Relaxed structures: In0.0625Al0.5Ga0.4375N/GaN on GaN(0001)

Each layer is strained to the substrate's lattice, and an alloy is one quasirandom cell.

A superlattice of the two layers (Al10Ga36In2N48), relaxed in r2SCAN:
96
Lattice="6.364 0 0 -3.182 5.5114 0 0 0 30.8568" pbc="T T T"
N -0.126 1.864 0.591
N 3.313 1.862 0.6
N -1.586 4.48 0.577
N 1.591 4.632 0.659
In 1.592 0.918 1.298
Al 4.779 0.928 1.263
Ga -0.003 3.66 1.267
Ga 3.19 3.664 1.258
N 4.813 0.939 3.181
N 0.002 3.628 3.236
N 3.186 3.67 3.217
N 1.559 0.935 3.418
Ga 1.592 4.597 3.844
Al -0.02 1.841 3.885
Ga 3.208 1.839 3.89
Ga -1.586 4.568 3.898
N -0.053 1.865 5.774
N 3.224 1.861 5.838
N -1.592 4.542 5.842
N 1.588 4.594 5.809
Ga 1.578 0.924 6.389
Al 4.778 0.912 6.39
Al 0.006 3.671 6.395
Al 3.171 3.68 6.4
N 1.554 0.902 8.348
N 4.811 0.886 8.265
N 0.013 3.674 8.285
N 3.168 3.718 8.279
Al -0.024 1.848 8.876
Ga 3.206 1.845 8.881
Al -1.589 4.567 8.859
Al 1.588 4.596 8.894
N -0.132 1.869 10.745
N -1.586 4.477 10.725
N 3.31 1.866 10.811
N 1.588 4.635 10.806
Al 4.783 0.926 11.443
Ga -0.006 3.663 11.44
Ga 3.189 3.676 11.438
In 1.579 0.912 11.465
N 4.816 0.941 13.361
N 0.001 3.632 13.413
N 3.186 3.677 13.397
N 1.557 0.938 13.582
Ga 1.591 4.601 14.022
Al -0.017 1.842 14.061
Ga 3.207 1.841 14.058
Ga -1.587 4.575 14.075
N -0.018 1.847 15.952
N 3.191 1.844 16.004
N -1.593 4.586 16.015
N 1.588 4.599 15.98
Ga 1.581 0.928 16.599
Ga 4.776 0.922 16.629
Ga 0.002 3.672 16.625
Ga 3.175 3.679 16.633
N 1.586 0.925 18.558
N 4.774 0.921 18.577
N 0.002 3.676 18.574
N 3.177 3.678 18.579
Ga 0.001 1.84 19.206
Ga 3.178 1.839 19.2
Ga -1.592 4.599 19.197
Ga 1.589 4.596 19.211
N -1.591 4.597 21.148
N 0 1.84 21.155
N 3.18 1.839 21.151
N 1.59 4.596 21.158
Ga 1.591 0.92 21.784
Ga 4.772 0.923 21.784
Ga -0.003 3.677 21.784
Ga 3.183 3.676 21.782
N 1.591 0.919 23.733
N 4.773 0.922 23.733
N -0.002 3.675 23.733
N 3.184 3.675 23.731
Ga 0.001 1.838 24.363
Ga 3.181 1.838 24.363
Ga -1.591 4.595 24.365
Ga 1.591 4.594 24.356
N 0.003 1.836 26.312
N 3.181 1.837 26.312
N -1.59 4.594 26.316
N 1.593 4.592 26.3
Ga 4.774 0.914 26.932
Ga 0.007 3.676 26.936
Ga 3.178 3.676 26.938
Ga 1.593 0.92 26.952
N 1.594 0.919 28.914
N 4.775 0.907 28.873
N 0.013 3.676 28.882
N 3.173 3.676 28.886
Ga -0.016 1.842 29.512
Ga 3.203 1.841 29.515
Ga -1.587 4.573 29.506
Ga 1.592 4.596 29.543
